Relaxed surfaces of TeSn2O7 (C2221)

Miller indices refer to the conventional cell with roughly a = 20.8 Å, b = 4.8 Å, c = 4.7 Å. A slab's termination, or an adsorbate's site, needn't be the most stable one. Unless it was free, the lattice is the bulk crystal's, which may come from another functional.

A (710) slab (98 O, 28 Sn and 14 Te atoms), relaxed in r2SCAN with the first 46 atoms held:
140
Lattice="4.6439 0 0 0 19.8338 0 0 0 31.445" pbc="T T F"
Sn 0 15.704 12.957
Te 2.322 18.501 13.016
Sn 0 9.895 13.187
Sn 2.322 12.729 13.186
Te 0 4.122 13.358
Sn 2.322 6.92 13.416
O 3.679 14.086 13.927
O 3.319 17.003 13.891
O 3.461 19.711 13.871
O 3.483 2.721 14.007
O 3.504 5.428 14.059
O 3.286 11.163 14.071
O 3.647 8.335 14.162
O 1.325 18.386 14.747
O 1.182 1.459 14.85
O 0.964 15.557 14.838
O 1.161 4.166 14.902
O 1.14 7.01 15.038
O 0.997 9.718 15.018
O 1.358 12.635 14.982
Sn 0 19.801 15.493
Te 2.322 2.765 15.552
Sn 0 13.992 15.723
Sn 2.322 16.826 15.722
Te 0 8.22 15.893
Sn 2.322 11.017 15.952
O 3.319 1.266 16.427
O 3.461 3.975 16.407
O 3.483 6.818 16.543
O 3.679 18.183 16.463
O 3.504 9.525 16.595
O 3.286 15.261 16.607
O 3.647 12.432 16.698
O 1.325 2.65 17.283
O 1.182 5.557 17.386
O 1.161 8.264 17.438
O 0.964 19.655 17.374
O 1.358 16.732 17.518
O 1.14 11.107 17.574
O 0.997 13.816 17.554
Sn 0 4.065 18.029
Te 2.322 6.862 18.087
Sn 2.322 1.09 18.258
Sn 0 18.09 18.259
Te 0 12.318 18.429
Sn 2.322 15.115 18.488
O 2.7 10.844 6.26
O 0.125 14.861 6.749
O 1.552 6.167 7.135
O 0.888 3.331 7.225
O 0.971 9.089 7.233
O 1.408 0.41 7.348
O 1.089 17.294 7.39
Te 2.438 10.205 7.889
Sn 0.289 7.411 8.001
Sn 2.187 4.56 8.103
Sn 0.19 1.747 8.156
Te 0.018 15.919 8.167
Sn 2.121 18.677 8.358
O 3.255 8.572 8.663
O 3.721 11.334 8.7
O 3.793 5.811 8.769
O 3.453 17.212 8.753
O 3.259 2.958 8.899
O 3.429 14.468 8.93
O 3.659 0.189 9.073
O 1.462 10.206 9.641
O 1.233 13.075 9.678
O 1.125 15.789 9.767
O 0.983 7.367 9.895
O 1.001 1.541 10.024
O 1.401 4.464 9.967
O 1.107 18.646 10.06
Sn 0.048 11.651 10.411
Te 2.326 14.433 10.437
Sn 4.626 5.762 10.668
Sn 2.38 8.647 10.667
Te 4.607 0.034 10.849
Sn 2.34 2.823 10.875
O 3.769 9.953 11.342
O 3.311 12.883 11.338
O 3.429 15.642 11.366
O 3.295 7.049 11.527
O 3.454 18.462 11.465
O 3.493 1.349 11.56
O 3.644 4.229 11.626
O 1.298 14.259 12.173
O 0.985 11.442 12.29
O 1.175 17.197 12.325
O 1.139 0.07 12.395
O 1.145 2.93 12.5
O 0.987 5.629 12.492
O 1.403 8.561 12.458
O 3.467 8.054 18.945
O 3.725 2.423 18.987
O 3.309 5.355 18.953
O 3.461 10.914 19.05
O 3.497 13.622 19.12
O 3.307 19.376 19.155
O 3.62 16.559 19.272
O 1.322 6.755 19.818
O 0.973 3.936 19.918
O 1.171 9.635 19.885
O 1.132 12.356 19.98
O 1.447 1.032 20.103
O 1.107 15.176 20.079
O 0.989 17.935 20.107
Sn 0.018 8.162 20.57
Te 2.285 10.95 20.596
Sn 0.058 2.337 20.778
Sn 2.304 5.222 20.776
Te 0.004 16.385 21.008
Sn 2.37 19.167 21.034
O 3.323 9.444 21.421
O 3.429 12.172 21.385
O 3.305 3.618 21.55
O 3.722 6.52 21.478
O 3.447 15.029 21.678
O 3.784 0.779 21.804
O 3.555 17.743 21.767
O 1.337 10.795 22.372
O 0.937 8.027 22.546
O 1.107 16.35 22.515
O 1.471 5.174 22.676
O 1.131 13.606 22.692
O 1.399 19.484 22.745
O 0.933 2.413 22.782
Sn 4.443 12.142 23.087
Sn 4.509 6.424 23.342
Sn 2.512 9.238 23.289
Te 2.34 14.899 23.278
Sn 2.611 3.574 23.443
Te 0.116 0.779 23.556
O 3.73 10.575 24.097
O 3.411 13.525 24.055
O 3.293 1.895 24.212
O 3.21 7.654 24.22
O 3.874 4.818 24.31
O 2.447 15.958 24.696
O 0.378 0.141 25.185
